Relaxed structures from a DFT study of Sn at the Σ9 (114)[1-10] symmetric tilt grain boundary in bcc Mo

They can include metastable forms and reference structures, such as a clean host or a free molecule. Learned potentials proposed many of the starting structures, and made any amorphous part.

A bicrystal and its third vector (Mo143Sn), relaxed in r2SCAN:
144
Lattice="8.9117 0 0 0 9.4523 0.0084 0 0.0243 27.3357" pbc="T T T"
Mo 1.115 3.693 0.083
Mo 5.571 3.697 0.084
Mo 3.344 8.425 0.082
Mo 7.799 8.425 0.082
Mo 1.115 1.065 0.289
Mo 5.571 1.069 0.287
Mo 3.339 5.791 0.287
Mo 7.804 5.791 0.287
Mo 3.343 3.186 1.464
Mo 7.8 3.186 1.464
Mo 1.115 7.913 1.463
Mo 5.571 7.913 1.463
Mo 3.343 0.623 2.088
Mo 7.799 0.623 2.088
Mo 1.115 5.349 2.087
Mo 5.571 5.349 2.085
Mo 1.115 2.659 2.865
Mo 5.571 2.661 2.862
Mo 3.343 7.387 2.86
Mo 7.799 7.387 2.86
Mo 1.115 0.062 3.553
Mo 5.571 0.061 3.555
Mo 3.343 4.787 3.555
Mo 7.8 4.787 3.555
Mo 3.343 2.13 4.35
Mo 7.799 2.13 4.35
Mo 1.115 6.857 4.349
Mo 5.571 6.856 4.347
Mo 1.115 4.257 5.048
Mo 5.571 4.255 5.047
Mo 3.344 8.981 5.048
Mo 7.799 8.981 5.048
Mo 1.115 1.623 5.817
Mo 5.571 1.625 5.815
Mo 3.344 6.353 5.812
Mo 7.798 6.353 5.812
Mo 3.342 3.738 6.527
Mo 7.801 3.738 6.527
Mo 1.115 8.464 6.524
Mo 5.571 8.465 6.528
Mo 3.345 1.091 7.324
Mo 7.797 1.091 7.324
Mo 1.115 5.819 7.324
Mo 5.571 5.82 7.324
Mo 1.115 3.202 8.022
Mo 5.571 3.206 8.028
Mo 3.341 7.933 8.028
Mo 7.802 7.933 8.028
Mo 1.115 0.584 8.789
Mo 5.571 0.581 8.784
Mo 3.343 5.307 8.777
Mo 7.799 5.307 8.777
Mo 3.347 2.7 9.499
Mo 7.796 2.7 9.499
Mo 1.115 7.425 9.495
Mo 5.571 7.427 9.505
Mo 3.349 0.038 10.295
Mo 7.793 0.038 10.295
Mo 1.115 4.768 10.28
Mo 5.571 4.768 10.294
Mo 1.115 2.161 10.997
Mo 5.571 2.157 10.997
Mo 3.348 6.894 10.988
Mo 7.795 6.894 10.988
Mo 3.379 4.209 11.694
Mo 7.763 4.209 11.694
Mo 1.115 8.898 11.7
Mo 5.571 8.93 11.731
Mo 3.349 1.629 12.394
Mo 7.794 1.629 12.394
Mo 1.115 6.375 12.382
Mo 5.571 6.388 12.401
Mo 1.115 0.878 13.756
Mo 5.571 1.043 13.753
Sn 1.115 3.675 13.758
Mo 3.353 5.779 13.763
Mo 7.79 5.779 13.763
Mo 5.571 3.662 13.924
Mo 3.374 8.383 13.913
Mo 7.768 8.383 13.913
Mo 3.341 1.58 15.138
Mo 7.801 1.58 15.138
Mo 5.571 6.33 15.133
Mo 1.115 6.32 15.166
Mo 3.375 4.165 15.83
Mo 7.767 4.165 15.83
Mo 1.115 8.85 15.811
Mo 5.571 8.882 15.78
Mo 1.115 2.118 16.541
Mo 5.571 2.101 16.54
Mo 3.349 6.835 16.562
Mo 7.793 6.835 16.562
Mo 5.571 4.708 17.239
Mo 3.348 9.436 17.235
Mo 7.794 9.436 17.235
Mo 1.115 4.712 17.269
Mo 3.348 2.64 18.041
Mo 7.794 2.64 18.041
Mo 1.115 7.367 18.045
Mo 5.571 7.366 18.034
Mo 1.115 0.526 18.738
Mo 5.571 0.519 18.743
Mo 3.341 5.246 18.759
Mo 7.801 5.246 18.758
Mo 1.115 3.138 19.515
Mo 5.571 3.145 19.506
Mo 3.34 7.874 19.509
Mo 7.802 7.874 19.509
Mo 3.346 1.033 20.215
Mo 7.797 1.033 20.215
Mo 1.115 5.762 20.219
Mo 5.571 5.761 20.215
Mo 3.342 3.679 21.016
Mo 7.8 3.679 21.016
Mo 1.115 8.405 21.016
Mo 5.571 8.407 21.014
Mo 1.115 1.565 21.721
Mo 5.571 1.566 21.722
Mo 3.345 6.295 21.727
Mo 7.797 6.295 21.727
Mo 1.115 4.193 22.477
Mo 5.571 4.19 22.477
Mo 3.344 8.917 22.476
Mo 7.799 8.917 22.476
Mo 3.343 2.07 23.191
Mo 7.799 2.07 23.191
Mo 1.115 6.797 23.193
Mo 5.571 6.797 23.193
Mo 3.342 4.732 23.981
Mo 7.8 4.732 23.981
Mo 1.115 9.46 23.984
Mo 5.571 9.458 23.979
Mo 1.115 2.608 24.688
Mo 5.571 2.609 24.69
Mo 3.343 7.333 24.692
Mo 7.799 7.333 24.692
Mo 3.343 0.58 25.404
Mo 7.799 0.58 25.404
Mo 1.115 5.307 25.405
Mo 5.571 5.305 25.403
Mo 3.343 3.13 26.074
Mo 7.799 3.13 26.074
Mo 1.115 7.854 26.075
Mo 5.571 7.855 26.074
